Relaxed structures: Cmc21 MoP2(010) on Fm-3m Cu(111)

4 cells of MoP2(010) on 12 of Cu(111), with [001] along [10-1]; the film is strained by +3.9% and +1.2% in the plane and −1.0% along its normal. The learned potential PET-MAD placed the film on the substrate, for up to three pairs of terminations. DFT then relaxed up to 6 Å on each side of the interface, with the rest of the substrate held and the rest of the film rigid, and the same atoms of each slab alone.

The interface (72 Cu, 24 Mo and 48 P atoms), relaxed in r2SCAN+rVV10:
144
Lattice="-5.0479 0 0 0 -13.1148 0 0 0 40.32" pbc="T T F"
Cu -3.785 -12.391 6.537
Cu -1.261 -12.391 6.537
Cu -5.047 -10.205 6.537
Cu -2.523 -10.205 6.537
Cu -3.785 -8.019 6.537
Cu -1.261 -8.019 6.537
Cu -5.047 -5.834 6.537
Cu -2.523 -5.834 6.537
Cu -3.785 -3.648 6.537
Cu -1.261 -3.648 6.537
Cu -5.047 -1.462 6.537
Cu -2.523 -1.462 6.537
Cu -2.524 -11.663 8.565
Cu 0 -11.663 8.565
Cu -3.786 -9.477 8.565
Cu -1.262 -9.477 8.565
Cu -2.524 -7.291 8.565
Cu 0 -7.291 8.565
Cu -3.786 -5.106 8.565
Cu -1.262 -5.106 8.565
Cu -2.524 -2.92 8.565
Cu 0 -2.92 8.565
Cu -3.786 -0.734 8.565
Cu -1.262 -0.734 8.565
Cu -5.043 -13.113 10.598
Cu -2.519 -13.113 10.598
Cu -3.781 -10.927 10.598
Cu -1.257 -10.927 10.598
Cu -5.043 -8.741 10.598
Cu -2.519 -8.741 10.598
Cu -3.781 -6.555 10.598
Cu -1.257 -6.555 10.598
Cu -5.043 -4.369 10.598
Cu -2.519 -4.369 10.598
Cu -3.781 -2.184 10.598
Cu -1.257 -2.184 10.598
Cu -3.774 -12.388 12.629
Cu -1.238 -12.386 12.646
Cu -2.512 -10.189 12.644
Cu -3.778 -8.023 12.64
Cu -1.253 -8.001 12.632
Cu -2.542 -5.821 12.642
Cu -0.003 -5.821 12.643
Cu -1.266 -3.626 12.647
Cu -2.521 -1.45 12.646
Cu -5.027 -10.195 12.673
Cu -3.803 -3.638 12.675
Cu -0.001 -1.457 12.666
Cu -2.504 -11.654 14.641
Cu -1.285 -5.083 14.649
Cu -4.987 -11.682 14.706
Cu -1.237 -9.419 14.684
Cu -4.995 -7.309 14.668
Cu -2.53 -7.299 14.685
Cu -3.832 -5.121 14.741
Cu -2.56 -2.897 14.704
Cu -3.806 -0.75 14.7
Cu -1.266 -0.734 14.73
Cu -3.746 -9.487 14.781
Cu -0.035 -2.914 14.771
Cu -1.167 -6.555 16.549
Cu -1.191 -10.9 16.555
Cu -2.623 -13.058 16.664
Cu -2.592 -4.399 16.672
Cu -4.95 -8.724 16.835
Cu -3.851 -2.171 16.822
Cu -0.044 -13.098 16.863
Cu -3.766 -10.93 16.904
Cu -2.47 -8.726 16.916
Cu -3.744 -6.541 16.888
Cu -0.021 -4.37 16.88
Cu -1.341 -2.167 16.859
P -1.853 -10.353 18.548
P -1.853 -7.076 18.543
P -1.738 -3.771 18.591
P -1.74 -0.542 18.584
Mo -3.258 -12.005 19.675
Mo -3.29 -8.714 19.68
Mo -3.258 -5.423 19.673
Mo -3.218 -2.156 19.699
P -0.107 -10.356 19.843
P -0.11 -7.071 19.845
P -0.043 -3.801 19.887
P -0.046 -0.513 19.887
P -2.651 -10.358 21.424
P -2.653 -7.068 21.423
P -2.625 -3.795 21.442
P -2.625 -0.517 21.442
Mo -0.743 -8.712 21.645
Mo -0.728 -11.987 21.652
Mo -0.728 -5.438 21.653
Mo -0.714 -2.155 21.662
P -4.273 -10.348 22.851
P -4.273 -7.08 22.851
P -4.259 -3.799 22.858
P -4.259 -0.514 22.858
P -1.725 -11.979 23.966
P -1.725 -8.7 23.966
P -1.725 -5.422 23.966
P -1.725 -2.143 23.966
Mo -3.247 -10.364 25.136
Mo -3.247 -7.085 25.136
Mo -3.247 -3.807 25.136
Mo -3.247 -0.528 25.136
P -0.101 -12.01 25.418
P -0.101 -8.731 25.418
P -0.101 -5.452 25.418
P -0.101 -2.174 25.418
P -2.626 -12.012 26.925
P -2.626 -8.733 26.925
P -2.626 -5.455 26.925
P -2.626 -2.176 26.925
Mo -0.726 -10.36 27.205
Mo -0.726 -7.081 27.205
Mo -0.726 -3.802 27.205
Mo -0.726 -0.523 27.205
P -4.25 -11.982 28.374
P -4.25 -8.703 28.374
P -4.25 -5.425 28.374
P -4.25 -2.146 28.374
P -1.743 -10.35 29.496
P -1.743 -7.071 29.496
P -1.743 -3.793 29.496
P -1.743 -0.514 29.496
Mo -3.245 -11.991 30.668
Mo -3.245 -8.713 30.668
Mo -3.245 -5.434 30.668
Mo -3.245 -2.155 30.668
P -0.1 -10.352 30.905
P -0.1 -7.073 30.905
P -0.1 -3.794 30.905
P -0.1 -0.516 30.905
P -2.639 -10.351 32.541
P -2.639 -7.072 32.541
P -2.639 -3.794 32.541
P -2.639 -0.515 32.541
Mo -0.703 -11.993 32.591
Mo -0.703 -8.714 32.591
Mo -0.703 -5.436 32.591
Mo -0.703 -2.157 32.591
P -4.386 -10.35 33.878
P -4.386 -7.072 33.878
P -4.386 -3.793 33.878
P -4.386 -0.514 33.878

The strained slab of Cmc21 MoP2(010) alone (24 Mo and 48 P atoms), relaxed in r2SCAN+rVV10:
72
Lattice="-5.0479 0 0 0 -13.1148 0 0 0 28.8" pbc="T T F"
P -1.853 -10.347 6.7
P -1.853 -7.068 6.7
P -1.853 -3.79 6.7
P -1.853 -0.511 6.7
Mo -3.241 -11.986 7.926
Mo -3.241 -8.708 7.927
Mo -3.241 -5.429 7.927
Mo -3.241 -2.151 7.927
P -0.135 -10.348 8.071
P -0.135 -7.069 8.071
P -0.135 -3.79 8.071
P -0.135 -0.512 8.071
P -2.663 -10.347 9.668
P -2.663 -7.068 9.668
P -2.663 -3.79 9.668
P -2.663 -0.511 9.668
Mo -0.743 -11.986 9.878
Mo -0.743 -8.707 9.878
Mo -0.743 -5.428 9.878
Mo -0.743 -2.15 9.878
P -4.284 -10.348 11.086
P -4.284 -7.07 11.086
P -4.284 -3.791 11.086
P -4.284 -0.512 11.086
P -1.737 -11.977 12.197
P -1.737 -8.699 12.197
P -1.737 -5.42 12.197
P -1.737 -2.141 12.197
Mo -3.26 -10.362 13.366
Mo -3.26 -7.084 13.366
Mo -3.26 -3.805 13.366
Mo -3.26 -0.526 13.366
P -0.114 -12.008 13.648
P -0.114 -8.729 13.648
P -0.114 -5.451 13.648
P -0.114 -2.172 13.648
P -2.639 -12.01 15.155
P -2.639 -8.732 15.155
P -2.639 -5.453 15.155
P -2.639 -2.174 15.155
Mo -0.739 -10.358 15.436
Mo -0.739 -7.079 15.436
Mo -0.739 -3.801 15.436
Mo -0.739 -0.522 15.436
P -4.263 -11.98 16.604
P -4.263 -8.702 16.604
P -4.263 -5.423 16.604
P -4.263 -2.144 16.604
P -1.756 -10.349 17.727
P -1.756 -7.07 17.727
P -1.756 -3.791 17.727
P -1.756 -0.512 17.727
Mo -3.258 -11.99 18.899
Mo -3.258 -8.711 18.899
Mo -3.258 -5.433 18.899
Mo -3.258 -2.154 18.899
P -0.113 -10.35 19.135
P -0.113 -7.072 19.135
P -0.113 -3.793 19.135
P -0.113 -0.514 19.135
Mo -0.716 -11.992 20.822
P -2.651 -10.35 20.771
Mo -0.716 -8.713 20.822
P -2.651 -7.071 20.771
Mo -0.716 -5.434 20.822
P -2.651 -3.792 20.771
Mo -0.716 -2.155 20.822
P -2.651 -0.513 20.771
P -4.399 -10.349 22.108
P -4.399 -7.07 22.108
P -4.399 -3.792 22.108
P -4.399 -0.513 22.108
